Relaxed crystal structures

FeHfZrS5 (P4/nmm), relaxed in r2SCAN+rVV10:
{"group": "P4/nmm", "origin": 2, "cell": {"a": 4.496, "c": 15.317}, "sites": [["Fe", "2c", 0.25, 0.25, 0.2519], ["Hf", "2c", 0.25, 0.25, 0.6005], ["Zr", "2a", 0.75, 0.25, 0], ["S", "2b", 0.75, 0.25, 0.5], ["S", "2c", 0.25, 0.25, 0.1041], ["S", "2c", 0.25, 0.25, 0.911], ["S", "4f", 0.75, 0.25, 0.2997]]}

FeHfZrS5 (C2/m), relaxed in r2SCAN+rVV10:
{"group": "C2/m", "cell": {"a": 6.36, "b": 18.38, "c": 6.347, "beta": 109.98}, "sites": [["Fe", "4i", 0.1216, 0, 0.354], ["Hf", "4g", 0, 0.1975, 0], ["Zr", "4g", 0, 0.3955, 0], ["S", "4i", 0.7366, 0, 0.2562], ["S", "8j", 0.7516, 0.201, 0.2382], ["S", "8j", 0.7563, 0.396, 0.2447]]}

FeHfZrS5 (P2/c), relaxed in r2SCAN+rVV10:
{"group": "P2/c", "cell": {"a": 29.792, "b": 3.672, "c": 6.337, "beta": 90.37}, "sites": [["Fe", "4g", 0.0263, 0.2316, 0.4088], ["Hf", "4g", 0.4018, 0.25, 0.7465], ["Zr", "4g", 0.2051, 0.2501, 0.7395], ["S", "4g", 0.054, 0.2714, 0.0707], ["S", "4g", 0.1565, 0.2497, 0.4045], ["S", "4g", 0.2536, 0.25, 0.0747], ["S", "4g", 0.354, 0.25, 0.4115], ["S", "4g", 0.4495, 0.25, 0.0816]]}

FeHfZrS5 (P21/m), relaxed in r2SCAN+rVV10:
{"group": "P2_1/m", "cell": {"a": 12.466, "b": 3.666, "c": 23.412, "beta": 87.42}, "sites": [["Fe", "2e", 0.0829, 0.25, 0.9958], ["Fe", "2e", 0.4176, 0.25, 0.9956], ["Fe", "2e", 0.751, 0.25, 0.9897], ["S", "2e", 0.0755, 0.75, 0.054], ["S", "2e", 0.4151, 0.75, 0.0538], ["S", "2e", 0.7462, 0.75, 0.0481], ["Hf", "2e", 0.125, 0.25, 0.4998], ["Hf", "2e", 0.625, 0.25, 0.5001], ["S", "2e", 0.2871, 0.25, 0.5613], ["S", "2e", 0.7871, 0.25, 0.5616], ["S", "2e", 0.9627, 0.25, 0.4386], ["S", "2e", 0.4629, 0.25, 0.4386], ["Zr", "2e", 0.1429, 0.25, 0.246], ["Zr", "2e", 0.3939, 0.75, 0.2471], ["Zr", "2e", 0.6441, 0.25, 0.2512], ["Hf", "2e", 0.8936, 0.75, 0.2491], ["S", "2e", 0.3045, 0.25, 0.309], ["S", "2e", 0.5529, 0.75, 0.3123], ["S", "2e", 0.809, 0.25, 0.3117], ["S", "2e", 0.0562, 0.75, 0.3093], ["S", "2e", 0.9774, 0.25, 0.1858], ["S", "2e", 0.2318, 0.75, 0.1838], ["S", "2e", 0.4848, 0.25, 0.1858], ["S", "2e", 0.7315, 0.75, 0.1891]]}

FeHfZrS5 (C2/m), relaxed in r2SCAN+rVV10:
{"group": "C2/m", "cell": {"a": 6.278, "b": 18.097, "c": 5.746, "beta": 89.83}, "sites": [["Fe", "2a", 0, 0, 0], ["Fe", "2c", 0, 0, 0.5], ["Hf", "4g", 0, 0.1991, 0], ["Zr", "4g", 0, 0.4009, 0], ["S", "4i", 0.3297, 0, 0.256], ["S", "8j", 0.33, 0.2, 0.2488], ["S", "8j", 0.3379, 0.4014, 0.2522]]}

FeHfZrS5 (C2/m), relaxed in r2SCAN+rVV10:
{"group": "C2/m", "cell": {"a": 31.166, "b": 3.635, "c": 5.778, "beta": 90.21}, "sites": [["Fe", "2a", 0, 0, 0], ["Fe", "2c", 0, 0, 0.5], ["Hf", "4i", 0.1996, 0, 0.0039], ["Zr", "4i", 0.4025, 0, -0.0051], ["S", "4i", 0.0647, 0, 0.2578], ["S", "4i", 0.2675, 0, 0.2473], ["S", "4i", 0.4692, 0, 0.2583], ["S", "4i", 0.6665, 0, 0.2514], ["S", "4i", 0.8684, 0, 0.2419]]}

FeHfZrS5 (P21/m), relaxed in r2SCAN+rVV10:
{"group": "P2_1/m", "cell": {"a": 31.269, "b": 3.644, "c": 5.749, "beta": 90.05}, "sites": [["Fe", "2e", 0.0519, 0.25, -0.0387], ["Fe", "2e", 0.0445, 0.25, 0.4962], ["Zr", "2e", 0.1457, 0.75, 0.0032], ["Zr", "2e", 0.2477, 0.25, 0.0028], ["Hf", "2e", 0.349, 0.75, 0.0005], ["Hf", "2e", 0.4497, 0.25, -0.0001], ["S", "2e", 0.1105, 0.25, 0.2505], ["S", "2e", 0.9833, 0.25, 0.7592], ["S", "2e", 0.2136, 0.75, 0.2532], ["S", "2e", 0.08, 0.75, 0.7333], ["S", "2e", 0.316, 0.25, 0.2504], ["S", "2e", 0.1796, 0.25, 0.7535], ["S", "2e", 0.4163, 0.75, 0.2488], ["S", "2e", 0.2819, 0.75, 0.7513], ["S", "2e", 0.5168, 0.25, 0.2489], ["S", "2e", 0.3825, 0.25, 0.7515]]}

FeHfZrS5 (C2/m), relaxed in HSE06+D3:
{"group": "C2/m", "cell": {"a": 31.041, "b": 3.598, "c": 5.729, "beta": 90.26}, "sites": [["Fe", "2a", 0, 0, 0], ["Fe", "2c", 0, 0, 0.5], ["Hf", "4i", 0.1998, 0, 0.0026], ["Zr", "4i", 0.4012, 0, -0.0051], ["S", "4i", 0.0657, 0, 0.2574], ["S", "4i", 0.2673, 0, 0.2516], ["S", "4i", 0.4678, 0, 0.2535], ["S", "4i", 0.667, 0, 0.2547], ["S", "4i", 0.8677, 0, 0.2468]]}

FeHfZrS5 (P21/c), relaxed in HSE06+D3:
{"group": "P2_1/c", "cell": {"a": 28.875, "b": 3.644, "c": 6.332, "beta": 94.86}, "sites": [["Fe", "4e", 0.0286, 0.0837, 0.3451], ["Hf", "4e", 0.4019, 0, 0.4623], ["Zr", "4e", 0.206, 0.5003, 0.8873], ["S", "4e", 0.057, 0.5677, 0.1733], ["S", "4e", 0.1562, 0.0013, 0.0349], ["S", "4e", 0.2557, 0.0003, 0.7395], ["S", "4e", 0.3525, 0, 0.1101], ["S", "4e", 0.4512, 0, 0.8143]]}

FeHfZrS5 (Pc), relaxed in r2SCAN+rVV10:
{"group": "Pc", "cell": {"a": 29.748, "b": 3.67, "c": 6.334, "beta": 93.69}, "sites": [["Fe", "2a", 0, 0.2318, 0], ["Fe", "2a", 0.0525, 0.2317, 0.6988], ["Hf", "2a", 0.23, 0.25, 0.758], ["Hf", "2a", 0.4272, 0.25, 0.8187], ["Zr", "2a", 0.6246, 0.25, 0.8797], ["Zr", "2a", 0.8223, 0.25, 0.9406], ["S", "2a", 0.0805, 0.2717, 0.0461], ["S", "2a", 0.182, 0.2496, 0.4099], ["S", "2a", 0.2779, 0.25, 0.1061], ["S", "2a", 0.3792, 0.25, 0.4706], ["S", "2a", 0.4751, 0.25, 0.1668], ["S", "2a", 0.5759, 0.25, 0.5313], ["S", "2a", 0.6734, 0.25, 0.228], ["S", "2a", 0.7736, 0.25, 0.5922], ["S", "2a", 0.8711, 0.2497, 0.2889], ["S", "2a", 0.972, 0.2716, 0.6526]]}
